Relaxed crystal structures

Al3AsS3 (Cmc21), relaxed in r2SCAN+rVV10:
{"group": "Cmc2_1", "cell": {"a": 7.563, "b": 13.22, "c": 6.204}, "sites": [["Al", "4a", 0, 0.5902, 0.99], ["Al", "8b", 0.2699, 0.3327, 0.0161], ["As", "4a", 0, 0.5869, 0.3823], ["S", "4a", 0, 0.0824, 0.4058], ["S", "8b", 0.2546, 0.3305, 0.3899]]}

Al3AsS3 (Cmc21), relaxed in r2SCAN:
{"group": "Cmc2_1", "cell": {"a": 7.593, "b": 13.292, "c": 6.237}, "sites": [["Al", "4a", 0, 0.5901, 0.99], ["Al", "8b", 0.2693, 0.3325, 0.0156], ["As", "4a", 0, 0.5865, 0.3813], ["S", "4a", 0, 0.0832, 0.41], ["S", "8b", 0.2522, 0.3297, 0.3879]]}

Al4As2S3 (Cmc21), relaxed in r2SCAN+rVV10:
{"group": "Cmc2_1", "cell": {"a": 19.11, "b": 6.731, "c": 6.317}, "sites": [["Al", "8b", 0.0923, 0.6579, 0.01], ["Al", "8b", 0.1964, 0.1784, 0.9883], ["As", "8b", 0.1947, 0.1666, 0.3734], ["S", "4a", 0, 0.1896, 0.3856], ["S", "8b", 0.0977, 0.6602, 0.3762]]}

Al6As4S3 (Cmc21), relaxed in r2SCAN+rVV10:
{"group": "Cmc2_1", "cell": {"a": 27.098, "b": 6.812, "c": 6.413}, "sites": [["Al", "8b", 0.0654, 0.6552, 0.01], ["Al", "8b", 0.1374, 0.174, 0.99], ["Al", "8b", 0.2123, 0.672, 0.9896], ["As", "8b", 0.1366, 0.1662, 0.3712], ["As", "8b", 0.2127, 0.6667, 0.3689], ["S", "4a", 0, 0.1948, 0.3892], ["S", "8b", 0.0695, 0.6581, 0.3727]]}

Al7As5S3 (Pmc21), relaxed in r2SCAN+rVV10:
{"group": "Pmc2_1", "cell": {"a": 15.546, "b": 6.831, "c": 6.438}, "sites": [["Al", "4c", 0.1142, 0.6548, 0.01], ["Al", "4c", 0.2392, 0.1736, 0.9902], ["Al", "4c", 0.3695, 0.671, 0.99], ["Al", "2b", 0.5, 0.1691, 0.991], ["As", "4c", 0.238, 0.166, 0.3707], ["As", "4c", 0.3701, 0.6669, 0.3686], ["As", "2b", 0.5, 0.1673, 0.3684], ["S", "2a", 0, 0.1955, 0.3906], ["S", "4c", 0.1212, 0.6575, 0.3719]]}

Al7As3P2S3 (Pmc21), relaxed in r2SCAN+rVV10:
{"group": "Pmc2_1", "cell": {"a": 15.37, "b": 6.75, "c": 6.369}, "sites": [["Al", "4c", 0.1154, 0.6592, 0.008], ["Al", "4c", 0.2372, 0.1655, 1.0003], ["Al", "4c", 0.3657, 0.674, 0.9898], ["Al", "2b", 0.5, 0.1709, 0.9909], ["P", "4c", 0.237, 0.1643, 0.3738], ["As", "4c", 0.3672, 0.6687, 0.3715], ["As", "2b", 0.5, 0.1696, 0.3709], ["S", "2a", 0, 0.1887, 0.3875], ["S", "4c", 0.1204, 0.6589, 0.374]]}

Al8As6S3 (Cmc21), relaxed in r2SCAN+rVV10:
{"group": "Cmc2_1", "cell": {"a": 11.734, "b": 20.443, "c": 6.454}, "sites": [["Al", "4a", 0, 0.3897, 0.995], ["Al", "4a", 0, 0.7225, 0.9923], ["Al", "8b", 0.3256, 0.0576, 0.9959], ["Al", "8b", 0.3473, 0.391, 0.018], ["Al", "8b", 0.3311, 0.7188, 0.9967], ["As", "4a", 0, 0.3901, 0.3739], ["As", "4a", 0, 0.7245, 0.3714], ["As", "8b", 0.3239, 0.0556, 0.376], ["As", "8b", 0.3323, 0.7195, 0.3751], ["S", "4a", 0, 0.0559, 0.416], ["S", "8b", 0.3332, 0.3875, 0.3788]]}

Al7As4PS3 (Pmc21), relaxed in r2SCAN+rVV10:
{"group": "Pmc2_1", "cell": {"a": 15.458, "b": 6.79, "c": 6.402}, "sites": [["Al", "4c", 0.1144, 0.6559, 0.01], ["Al", "4c", 0.2401, 0.1749, 0.9898], ["Al", "4c", 0.3738, 0.674, 0.9893], ["Al", "2b", 0.5, 0.1606, 1.0016], ["As", "4c", 0.2399, 0.1668, 0.3718], ["As", "4c", 0.3726, 0.6673, 0.3703], ["P", "2b", 0.5, 0.164, 0.3708], ["S", "2a", 0, 0.1924, 0.3889], ["S", "4c", 0.1205, 0.6587, 0.3733]]}

Ga4As2S3 (Cmc21), relaxed in r2SCAN+rVV10:
{"group": "Cmc2_1", "cell": {"a": 19.033, "b": 6.707, "c": 6.334}, "sites": [["Ga", "8b", 0.0928, 0.6586, 0.01], ["Ga", "8b", 0.1963, 0.1786, 0.9896], ["As", "8b", 0.1953, 0.1662, 0.3724], ["S", "4a", 0, 0.1831, 0.3828], ["S", "8b", 0.0948, 0.6657, 0.3797]]}

Ga4AsPS3 (Pca21), relaxed in r2SCAN+rVV10:
{"group": "Pca2_1", "cell": {"a": 6.626, "b": 18.881, "c": 6.268}, "sites": [["Ga", "4a", 0.9292, 0.0544, 0.989], ["Ga", "4a", 0.4093, 0.1601, 0.0102], ["Ga", "4a", 0.4141, 0.3474, 0.0058], ["Ga", "4a", 0.9215, 0.4499, 0.9979], ["As", "4a", 0.9186, 0.0556, 0.3736], ["P", "4a", 0.9145, 0.4477, 0.3746], ["S", "4a", 0.419, 0.1581, 0.3819], ["S", "4a", 0.9296, 0.253, 0.3786], ["S", "4a", 0.4167, 0.3489, 0.38]]}
